Relaxed structures from a DFT study of an N vacancy near the interface of Si3N4 on Si(001)

They can include metastable forms and reference structures, such as a clean host or a free molecule. Learned potentials proposed many of the starting structures, and made any amorphous part.

A periodic cell (H18N71Si163, charge -2, net moment 1 μB), relaxed in r2SCAN:
252
Lattice="11.5491 0 0 0 11.5491 0 0.5542 0.4135 28.1478" pbc="T T T"
N 6.847 3.527 0.01
Si 6.548 8.944 0.027
N 11.385 5.01 0.067
N 6.54 10.633 0.102
H 0.105 5.968 0.258
N 4.147 0.213 0.55
N 4.024 3.933 0.451
Si 9.704 0.452 0.793
Si 9.911 4.548 0.968
Si 9.709 8.462 0.96
Si 2.466 3.455 1.131
Si 5.63 3.798 1.201
Si 2.538 11.517 1.219
Si 2.813 7.724 1.328
Si 5.635 11.411 1.397
Si 5.207 7.83 1.539
Si 9.963 2.365 2.214
Si 2.124 5.663 2.345
Si 9.767 6.384 2.366
Si 5.884 5.804 2.505
Si 9.633 10.201 2.477
Si 5.984 1.917 2.567
Si 2.162 9.64 2.572
Si 2.261 1.802 2.693
Si 5.718 9.677 2.919
Si 8.03 2.162 3.72
Si 0.182 6.054 3.701
Si 0.198 2.146 3.786
Si 7.874 6.048 3.77
Si 0.101 9.881 3.769
Si 3.968 5.774 3.891
Si 7.826 9.847 3.949
Si 4.14 1.933 4.048
Si 3.844 9.733 4.217
Si 0.191 4.107 5.114
Si 7.936 4.077 5.122
Si 0.176 7.924 5.15
Si 0.17 0.223 5.2
Si 7.899 0.269 5.229
Si 7.859 7.887 5.247
Si 4.053 3.928 5.308
Si 3.957 7.703 5.332
Si 4.011 0.122 5.492
Si 9.84 4.057 6.525
Si 9.817 0.181 6.609
Si 2.071 4.028 6.577
Si 6.029 4.035 6.573
Si 2.027 7.842 6.629
Si 5.942 7.843 6.62
Si 9.818 7.86 6.563
Si 2.021 0.197 6.696
Si 6.019 0.188 6.694
Si 9.831 2.151 7.927
Si 9.829 5.949 7.946
Si 2.058 2.149 7.998
Si 5.992 2.149 7.995
Si 2.07 5.928 7.977
Si 5.984 5.933 7.979
Si 2.079 9.766 7.99
Si 5.989 9.763 7.999
Si 9.821 9.771 7.959
Si 4.025 2.154 9.316
Si 7.932 2.155 9.332
Si 7.91 5.949 9.334
Si 4.024 5.954 9.309
Si 4.027 9.774 9.33
Si 11.706 2.15 9.367
Si 11.727 5.931 9.356
Si 7.913 9.748 9.366
Si 11.729 9.748 9.371
Si 4.031 0.188 10.623
Si 7.933 0.197 10.635
Si 11.738 0.177 10.653
Si 4.021 4.069 10.709
Si 7.914 4.065 10.743
Si 4.03 7.845 10.727
Si 11.742 4.061 10.768
Si 7.905 7.821 10.768
Si 11.748 7.819 10.768
Si 5.979 0.215 11.929
Si 2.119 0.218 11.995
Si 9.84 11.704 12.02
Si 2.135 4.083 12.131
Si 5.945 4.08 12.063
Si 9.832 4.072 12.13
Si 5.945 7.825 12.115
Si 9.832 7.783 12.148
Si 2.133 7.828 12.154
Si 5.921 2.109 13.317
Si 6.005 9.866 13.29
Si 2.162 2.116 13.405
Si 9.89 2.087 13.355
Si 9.822 9.771 13.381
Si 2.093 9.86 13.354
Si 2.16 5.931 13.648
Si 5.917 5.913 13.575
Si 9.855 5.912 13.645
Si 7.89 2.018 14.538
Si 4.075 10.009 14.585
Si 7.884 9.738 14.703
Si 11.73 9.821 14.746
Si 11.804 2.129 14.753
Si 4.072 2.171 14.797
Si 7.843 5.846 14.942
Si 4.07 5.914 15.134
Si 11.805 5.909 15.086
Si 7.892 11.724 15.944
Si 4.128 8.212 15.992
Si 4.044 0.258 16.139
Si 7.919 3.738 16.074
Si 11.689 11.757 16.083
Si 7.775 7.867 16.178
Si 11.835 8.009 16.257
Si 11.866 3.859 16.393
Si 4.08 3.774 16.558
H 9.604 9.832 17.144
Si 9.712 0.712 17.32
Si 9.811 3.176 17.331
Si 9.739 8.346 17.331
Si 2.35 8.66 17.405
Si 6.061 11.695 17.39
Si 5.901 8.527 17.495
Si 2.052 11.758 17.455
Si 6.212 3.212 17.624
Si 2.09 3.324 18.003
N 6.098 10.134 18.195
N 2.14 10.207 18.31
N 6.308 1.542 18.453
N 1.777 1.6 18.544
N 2.729 7.352 18.497
N 5.616 7.397 18.781
N 9.652 3.969 18.896
N 6.62 4.325 18.936
H 6.361 6.715 18.896
H 11.501 7.324 18.859
H 6.834 10.101 18.911
N 4.065 5.08 19.423
Si 4.136 6.783 19.405
Si 1.289 7.212 19.458
N 11.13 9.95 19.5
Si 9.969 11.243 19.46
Si 11.22 4.624 19.569
Si 9.823 8.777 19.636
Si 8.152 4.067 19.682
Si 1.251 10.103 19.832
Si 0.868 1.463 20.054
Si 2.475 4.595 20.146
N 10.745 1.015 20.203
Si 6.404 1.677 20.211
H 10.131 1.824 20.222
Si 5.368 4.283 20.178
N 8.77 10.165 20.174
N 0.65 3.162 20.511
N 1.573 8.609 20.523
N 1.736 6.129 20.65
N 7.774 2.629 20.652
N 5.071 2.679 20.668
N 1.58 11.519 20.834
H 3.96 10.118 20.916
N 9.253 7.806 20.986
H 6.132 8.671 21.012
N 8.324 5.08 21.083
N 4.097 7.12 21.179
N 10.869 5.165 21.291
N 5.979 0.555 21.5
Si 2.49 7.569 21.485
H 6.506 5.747 21.625
Si 8.336 9.252 21.603
N 5.765 5.059 21.68
Si 9.523 6.184 21.683
N 6.611 9.223 21.724
N 3.115 4.322 21.796
Si 11.27 3.593 21.923
N 3.982 10.374 21.903
Si 8.299 3.612 21.979
Si 4.873 1.793 22.137
Si 4.255 5.652 22.184
Si 2.649 11.455 22.227
N 9.818 2.829 22.317
Si 5.687 10.572 22.277
N 3.167 1.553 22.371
H 11.571 8.74 22.457
Si 2.499 3.092 22.819
H 11.027 11.555 22.784
N 0.803 3.043 23.135
N 2.368 8.022 23.068
N 11.275 7.975 23.051
N 8.94 9.552 23.241
N 9.233 6.449 23.422
N 8.011 3.8 23.694
N 8.23 0.95 23.826
N 5.436 2.04 23.799
Si 9.141 2.414 23.833
Si 9.786 8.093 23.827
N 2.088 10.809 23.796
N 10.889 11.514 23.793
N 4.192 5.925 23.898
Si 1.068 7.413 23.923
N 6.048 10.827 23.988
N 1.327 5.771 24.073
H 4.446 7.911 24.182
Si 9.223 11.086 24.167
Si 2.658 9.207 24.256
Si 6.591 0.89 24.418
N 3.046 3.511 24.375
H 0.567 5.248 24.497
Si 8.379 5.318 24.468
N 4.296 8.805 24.643
Si 2.8 5.192 24.727
Si 11.987 2.739 24.772
Si 0.796 11.523 24.755
N 7.017 6.272 24.882
N 10.284 2.497 25.028
Si 5.465 5.628 25.001
Si 4.449 2.788 25.05
N 1.398 8.417 25.306
Si 5.542 9.76 25.254
N 1.288 1.478 25.49
N 10.088 8.395 25.55
N 5.214 4.129 25.782
N 8.803 10.838 25.845
N 11.944 4.062 25.868
N 9.115 4.873 25.995
N 11.882 10.706 26.132
N 6.572 1.004 26.168
Si 10.304 3.7 26.213
Si 11.66 9.027 26.246
N 3.916 1.712 26.29
N 6.975 8.828 26.262
Si 8.81 9.224 26.343
Si 6.752 7.063 26.428
N 2.793 5.337 26.47
N 4.739 10.562 26.496
N 5.171 6.516 26.557
Si 2.295 1.706 26.907
Si 5.032 0.618 26.976
H 4.022 10.026 26.966
Si 7.994 11.936 27.017
Si 1.402 4.558 27.133
Si 4.42 5.059 27.057
H 10.258 3.241 27.599
Si 8.58 5.072 27.662
N 7.784 6.573 27.666
Si 11.988 11.068 27.811
N 9.025 1.321 27.893
N 2.052 3.169 27.912
H 2.98 8.323 28.046
N 11.596 9.239 28.014
N 2.028 11.877 27.972
H 7.739 2.972 28.108
H 8.37 7.304 28.058
N 8.831 8.999 28.054

A periodic cell (H18N71Si163, charge -1), relaxed in r2SCAN:
252
Lattice="11.5491 0 0 0 11.5491 0 0.5542 0.4135 28.1478" pbc="T T T"
N 6.85 3.519 0.021
Si 6.551 8.939 0.018
N 11.391 4.999 0.075
N 6.549 10.628 0.106
H 0.088 5.969 0.231
N 4.026 3.928 0.46
N 4.153 0.21 0.552
Si 9.71 0.445 0.785
Si 9.916 4.538 0.971
Si 9.713 8.459 0.955
Si 2.47 3.446 1.133
Si 5.631 3.793 1.206
Si 2.545 11.511 1.218
Si 2.816 7.72 1.331
Si 5.642 11.407 1.394
Si 5.212 7.831 1.541
Si 9.964 2.355 2.214
Si 2.125 5.658 2.346
Si 9.77 6.378 2.366
Si 5.884 5.805 2.505
Si 9.634 10.194 2.477
Si 5.988 1.911 2.57
Si 2.168 9.637 2.576
Si 2.266 1.795 2.698
Si 5.721 9.678 2.922
Si 8.033 2.159 3.726
Si 0.184 6.056 3.701
Si 0.202 2.145 3.788
Si 7.875 6.05 3.772
Si 0.103 9.884 3.768
Si 3.97 5.774 3.893
Si 7.829 9.849 3.953
Si 4.146 1.93 4.055
Si 3.849 9.738 4.221
Si 0.189 4.109 5.113
Si 7.935 4.079 5.122
Si 0.175 7.927 5.147
Si 0.172 0.224 5.201
Si 7.9 0.27 5.234
Si 7.86 7.888 5.247
Si 4.055 3.929 5.307
Si 3.962 7.707 5.328
Si 4.015 0.124 5.501
Si 9.837 4.064 6.525
Si 9.819 0.186 6.612
Si 2.071 4.036 6.571
Si 6.029 4.037 6.573
Si 5.944 7.849 6.619
Si 2.031 7.854 6.622
Si 9.819 7.866 6.563
Si 2.022 0.208 6.699
Si 6.022 0.192 6.701
Si 9.828 2.159 7.932
Si 9.829 5.955 7.948
Si 2.051 2.161 7.999
Si 5.993 2.156 7.999
Si 2.068 5.939 7.971
Si 5.985 5.939 7.979
Si 2.08 9.774 7.99
Si 5.992 9.768 8.005
Si 9.823 9.776 7.967
Si 4.021 2.168 9.313
Si 7.93 2.164 9.338
Si 4.022 5.969 9.303
Si 7.911 5.958 9.334
Si 4.029 9.787 9.33
Si 11.703 2.164 9.37
Si 11.729 5.943 9.355
Si 0.184 9.757 9.374
Si 7.915 9.756 9.373
Si 4.029 0.203 10.62
Si 7.933 0.207 10.639
Si 11.736 0.19 10.652
Si 4.017 4.085 10.703
Si 7.915 4.079 10.744
Si 4.03 7.857 10.723
Si 11.741 4.077 10.768
Si 7.907 7.828 10.769
Si 11.749 7.828 10.77
Si 5.975 0.229 11.93
Si 2.117 0.228 11.995
Si 9.841 11.713 12.024
Si 2.135 4.1 12.131
Si 5.941 4.1 12.059
Si 9.834 4.093 12.134
Si 5.943 7.84 12.115
Si 2.136 7.843 12.155
Si 9.832 7.799 12.151
Si 5.924 2.131 13.312
Si 9.892 2.104 13.349
Si 6.002 9.881 13.292
Si 2.166 2.13 13.399
Si 9.823 9.783 13.389
Si 2.087 9.872 13.359
Si 5.916 5.929 13.578
Si 2.163 5.945 13.65
Si 9.854 5.932 13.651
Si 7.892 2.039 14.531
Si 4.071 10.016 14.587
Si 11.808 2.118 14.743
Si 7.88 9.748 14.703
Si 4.076 2.185 14.79
Si 11.729 9.81 14.755
Si 7.842 5.872 14.945
Si 4.07 5.942 15.139
Si 11.81 5.938 15.084
Si 7.893 11.744 15.927
Si 4.128 8.234 16.012
Si 4.052 0.276 16.131
Si 7.915 3.759 16.072
Si 11.69 11.756 16.081
Si 7.787 7.884 16.19
Si 11.862 3.862 16.349
Si 11.849 8.016 16.298
Si 4.079 3.794 16.552
H 9.601 9.834 17.101
Si 9.711 0.703 17.313
Si 9.811 3.178 17.318
Si 9.76 8.354 17.336
Si 2.357 8.678 17.437
Si 6.071 11.716 17.381
Si 2.062 11.781 17.446
Si 5.912 8.552 17.498
Si 6.208 3.229 17.627
Si 2.098 3.336 17.989
N 6.137 10.16 18.181
N 2.188 10.25 18.306
N 6.304 1.566 18.445
N 1.762 1.63 18.532
N 2.694 7.415 18.551
H 11.782 5.294 18.728
N 5.604 7.442 18.793
N 9.634 3.989 18.897
N 6.616 4.344 18.936
H 6.897 10.122 18.873
H 6.361 6.787 18.964
N 4.071 5.124 19.405
Si 4.11 6.842 19.404
N 11.199 9.979 19.434
Si 9.972 11.182 19.433
Si 1.087 7.35 19.46
Si 10.053 8.636 19.626
Si 8.129 4.08 19.7
Si 11.092 4.475 19.733
Si 1.296 10.154 19.828
Si 0.822 1.455 20.025
Si 2.501 4.711 20.135
N 8.845 10.086 20.138
N 10.714 0.98 20.184
Si 6.397 1.69 20.206
Si 5.359 4.311 20.179
H 10.076 1.764 20.253
N 0.528 3.153 20.473
N 7.774 2.633 20.648
N 1.684 6.186 20.605
N 1.605 8.703 20.577
N 5.071 2.703 20.669
N 1.589 11.576 20.827
H 6.169 8.735 20.929
N 9.288 7.77 20.993
H 3.92 9.99 20.982
N 8.322 5.069 21.106
N 4.076 7.131 21.18
N 10.853 5.138 21.326
N 5.985 0.571 21.495
Si 2.462 7.574 21.458
H 6.487 5.777 21.633
Si 8.375 9.232 21.551
N 5.753 5.082 21.681
Si 9.51 6.186 21.711
N 6.637 9.241 21.682
N 3.086 4.358 21.781
N 3.993 10.385 21.917
Si 8.287 3.598 21.997
Si 11.253 3.552 21.973
Si 4.885 1.804 22.139
Si 4.246 5.685 22.19
Si 2.659 11.472 22.22
N 9.802 2.801 22.337
Si 5.705 10.573 22.258
N 3.182 1.569 22.371
H 11.579 8.71 22.444
Si 2.514 3.104 22.81
H 11.031 11.526 22.782
N 0.816 3.013 23.131
N 2.373 7.995 23.065
N 11.279 7.957 23.054
N 8.946 9.537 23.226
N 9.236 6.433 23.442
N 8.006 3.789 23.711
N 8.227 0.936 23.833
N 5.444 2.038 23.802
Si 9.79 8.089 23.824
N 2.086 10.809 23.781
N 10.887 11.507 23.791
Si 9.128 2.397 23.857
N 4.193 5.927 23.907
Si 1.073 7.403 23.925
N 6.054 10.819 23.979
N 1.321 5.758 24.086
H 4.446 7.904 24.186
Si 2.661 9.201 24.229
Si 9.221 11.065 24.155
Si 6.591 0.878 24.418
N 3.055 3.516 24.367
H 0.569 5.247 24.536
Si 8.378 5.309 24.483
N 4.294 8.8 24.643
Si 2.802 5.194 24.733
Si 0.797 11.512 24.748
Si 11.994 2.724 24.778
N 7.02 6.266 24.895
N 10.29 2.489 25.035
Si 5.466 5.626 25.009
Si 4.454 2.785 25.05
Si 5.54 9.758 25.244
N 1.404 8.416 25.301
N 1.296 1.466 25.493
N 10.094 8.387 25.551
N 5.216 4.125 25.788
N 8.806 10.828 25.842
N 11.952 4.048 25.872
N 9.118 4.859 26.009
N 11.886 10.7 26.131
N 6.575 0.996 26.169
Si 10.312 3.69 26.222
Si 11.666 9.021 26.239
N 3.92 1.71 26.292
N 6.979 8.821 26.271
Si 8.816 9.215 26.342
Si 6.754 7.056 26.439
N 2.795 5.327 26.478
N 4.747 10.558 26.497
N 5.172 6.511 26.569
Si 2.3 1.697 26.909
H 4.007 10.03 26.94
Si 5.035 0.614 26.974
Si 7.999 11.926 27.011
Si 1.407 4.548 27.138
Si 4.423 5.053 27.063
H 10.276 3.235 27.611
Si 8.581 5.064 27.67
N 7.785 6.564 27.681
Si 11.994 11.059 27.807
N 9.028 1.315 27.892
N 2.053 3.159 27.922
H 2.983 8.319 28.05
N 11.602 9.234 28.015
N 2.033 11.869 27.977
H 7.738 2.963 28.114
H 8.377 7.296 28.062
N 8.836 8.991 28.055

A periodic cell (H18N71Si163, charge -1), relaxed in r2SCAN:
252
Lattice="11.5491 0 0 0 11.5491 0 0.5542 0.4135 28.1478" pbc="T T T"
N 6.821 3.525 0.004
N 11.365 5.026 0.055
N 6.529 10.635 0.089
H 0.041 6.002 0.211
N 4.001 3.985 0.421
N 4.135 0.226 0.523
Si 9.701 0.446 0.768
Si 9.73 8.451 0.902
Si 9.9 4.539 0.961
Si 2.45 3.484 1.109
Si 5.601 3.813 1.186
Si 2.529 11.532 1.198
Si 2.815 7.726 1.341
Si 5.622 11.418 1.374
Si 5.216 7.837 1.54
Si 9.962 2.35 2.21
Si 2.117 5.667 2.361
Si 9.769 6.372 2.365
Si 5.881 5.805 2.511
Si 9.65 10.176 2.45
Si 5.971 1.923 2.556
Si 2.17 9.653 2.571
Si 2.263 1.818 2.678
Si 5.723 9.689 2.912
Si 8.025 2.149 3.724
Si 0.176 6.04 3.723
Si 0.202 2.137 3.792
Si 7.879 6.034 3.784
Si 0.107 9.873 3.773
Si 3.971 5.763 3.906
Si 7.841 9.835 3.94
Si 4.139 1.925 4.052
Si 3.856 9.734 4.219
Si 0.19 4.086 5.145
Si 7.945 4.058 5.144
Si 0.181 0.211 5.213
Si 7.912 0.251 5.237
Si 0.18 7.916 5.163
Si 4.064 3.914 5.324
Si 3.969 7.701 5.334
Si 7.867 7.878 5.255
Si 4.024 0.117 5.505
Si 9.83 0.162 6.633
Si 2.085 4.008 6.6
Si 6.039 4.011 6.602
Si 9.84 4.025 6.573
Si 2.044 7.833 6.638
Si 5.953 7.832 6.633
Si 9.826 7.846 6.585
Si 2.038 0.183 6.716
Si 6.034 0.17 6.713
Si 2.078 2.127 8.034
Si 6.012 2.123 8.035
Si 9.841 2.108 7.996
Si 2.09 5.918 7.993
Si 6 5.922 8.001
Si 9.843 5.934 7.982
Si 2.101 9.748 8.013
Si 6.004 9.746 8.028
Si 9.839 9.75 8
Si 4.043 5.941 9.337
Si 0.193 2.11 9.422
Si 4.047 2.119 9.365
Si 7.932 2.099 9.41
Si 0.207 5.916 9.384
Si 7.921 5.939 9.37
Si 0.211 9.719 9.406
Si 7.925 9.723 9.407
Si 4.048 9.75 9.366
Si 4.051 4.053 10.738
Si 0.239 11.678 10.715
Si 4.049 11.694 10.686
Si 7.922 11.678 10.738
Si 0.238 4.044 10.794
Si 7.947 4.051 10.771
Si 0.239 7.793 10.814
Si 4.052 7.821 10.774
Si 7.924 7.807 10.822
Si 5.981 4.043 12.092
Si 9.878 4.091 12.149
Si 5.951 11.646 12.066
Si 2.165 11.675 12.096
Si 9.88 11.662 12.065
Si 2.176 4.061 12.178
Si 2.171 7.8 12.225
Si 5.958 7.791 12.185
Si 9.867 7.794 12.185
Si 5.951 2.067 13.341
Si 9.918 2.092 13.334
Si 2.196 2.075 13.427
Si 5.927 9.744 13.513
Si 2.111 9.777 13.518
Si 9.915 9.755 13.46
Si 5.985 5.867 13.619
Si 2.225 5.902 13.718
Si 9.94 5.934 13.679
Si 7.936 1.999 14.534
Si 11.812 2.119 14.733
Si 7.947 9.712 14.726
Si 4.11 2.078 14.809
Si 11.776 9.668 14.923
Si 7.937 5.829 14.964
Si 3.991 9.754 14.958
Si 4.163 5.813 15.198
Si 0.334 5.936 15.17
Si 7.93 11.713 15.942
Si 11.689 11.751 16.027
Si 7.97 3.713 16.074
Si 8.027 7.85 16.185
Si 4.065 11.768 16.216
Si 0.33 3.86 16.353
Si 4.349 7.892 16.446
Si 4.126 3.703 16.546
Si 0.521 7.804 16.744
H 9.844 9.862 17.093
Si 9.748 0.665 17.336
Si 9.851 3.139 17.339
Si 2.008 0.383 17.404
Si 9.899 8.397 17.404
Si 6.121 11.677 17.409
Si 6.255 3.188 17.618
Si 6.293 8.48 17.595
Si 2.109 3.384 17.95
N 3.595 7.813 18.083
Si 2.186 8.774 18.237
N 6.291 10.131 18.21
N 2.01 10.506 18.334
N 6.345 1.54 18.459
N 1.718 1.733 18.531
N 9.661 3.969 18.9
N 6.681 4.318 18.903
Si 0.541 6.407 18.851
N 6.081 7.441 18.985
H 6.995 10.18 18.962
N 4.213 5.213 19.284
Si 4.482 6.926 19.341
H 6.883 6.934 19.334
Si 9.916 11.229 19.519
H 11.097 7.323 19.627
Si 8.165 4.062 19.69
Si 11.088 4.564 19.73
Si 9.839 8.734 19.71
N 11.102 9.974 19.728
Si 2.636 4.78 19.947
Si 1.206 10.323 19.869
Si 0.77 1.566 20.013
N 1.956 8.827 20.011
Si 5.434 4.365 20.136
N 1.758 6.263 20.113
N 10.666 1.065 20.177
Si 6.405 1.717 20.202
H 10.029 1.854 20.152
N 8.709 10.17 20.192
N 0.509 3.233 20.464
N 7.793 2.631 20.656
N 5.101 2.777 20.651
H 6.097 8.801 20.92
N 1.499 11.703 20.876
N 4.054 7.201 21.046
N 9.101 7.807 21.013
H 3.803 9.991 21.019
N 8.328 5.073 21.09
Si 2.397 7.618 21.065
N 10.857 5.21 21.376
N 5.957 0.625 21.492
N 5.74 5.182 21.642
Si 8.246 9.279 21.608
N 3.054 4.497 21.67
H 6.51 5.837 21.652
Si 9.475 6.225 21.723
N 6.523 9.28 21.714
N 3.924 10.488 21.899
Si 8.294 3.612 21.992
Si 11.237 3.612 21.964
Si 4.892 1.886 22.122
Si 4.221 5.796 22.114
Si 5.629 10.643 22.25
Si 2.628 11.615 22.194
N 3.184 1.692 22.31
N 9.804 2.83 22.339
H 11.394 8.828 22.411
Si 2.501 3.224 22.725
N 2.2 8.131 22.697
H 10.98 11.6 22.766
N 11.146 7.979 22.907
N 0.819 3.073 23.099
N 8.866 9.569 23.248
N 9.193 6.452 23.451
N 7.989 3.807 23.7
Si 1.015 7.464 23.691
N 2.054 10.916 23.71
N 8.204 0.972 23.834
N 5.429 2.098 23.79
N 4.154 6.037 23.843
Si 9.72 8.108 23.809
N 10.85 11.531 23.775
Si 9.124 2.424 23.852
N 1.309 5.837 23.97
Si 2.605 9.271 23.968
N 5.995 10.883 23.962
H 4.364 7.914 24.134
Si 9.187 11.099 24.159
N 3.053 3.612 24.289
Si 6.564 0.927 24.414
H 0.545 5.351 24.431
Si 8.343 5.321 24.484
N 4.213 8.862 24.479
Si 11.997 2.788 24.743
Si 2.767 5.282 24.678
Si 0.775 11.571 24.712
N 6.992 6.292 24.877
N 10.296 2.527 25.017
Si 4.421 2.852 25.015
Si 5.42 5.702 24.962
N 1.357 8.485 25.054
Si 5.443 9.794 25.178
N 1.28 1.521 25.466
N 10.084 8.423 25.506
N 5.171 4.202 25.744
N 11.941 4.13 25.815
N 8.795 10.857 25.843
N 9.09 4.874 26.004
Si 11.682 9.042 26.13
N 11.912 10.722 26.084
N 6.552 1.022 26.163
Si 10.313 3.732 26.2
N 3.9 1.764 26.259
N 6.96 8.845 26.25
Si 8.804 9.237 26.322
N 2.758 5.398 26.428
Si 6.728 7.089 26.417
N 5.126 6.588 26.522
N 4.686 10.585 26.454
Si 5.002 0.642 26.942
Si 2.28 1.739 26.887
H 3.921 10.081 26.884
Si 7.976 0.398 27.008
Si 4.388 5.123 27.026
Si 1.385 4.601 27.102
H 10.317 3.26 27.585
Si 8.55 5.074 27.664
N 7.745 6.571 27.663
Si 11.991 11.062 27.764
N 9.009 1.333 27.89
N 2.035 3.211 27.884
N 11.608 9.225 27.931
N 8.83 8.994 28.03
N 2.018 11.904 27.951
H 7.719 2.972 28.112
H 8.333 7.301 28.056
H 2.98 8.31 28.059
Si 7.093 9.36 28.144
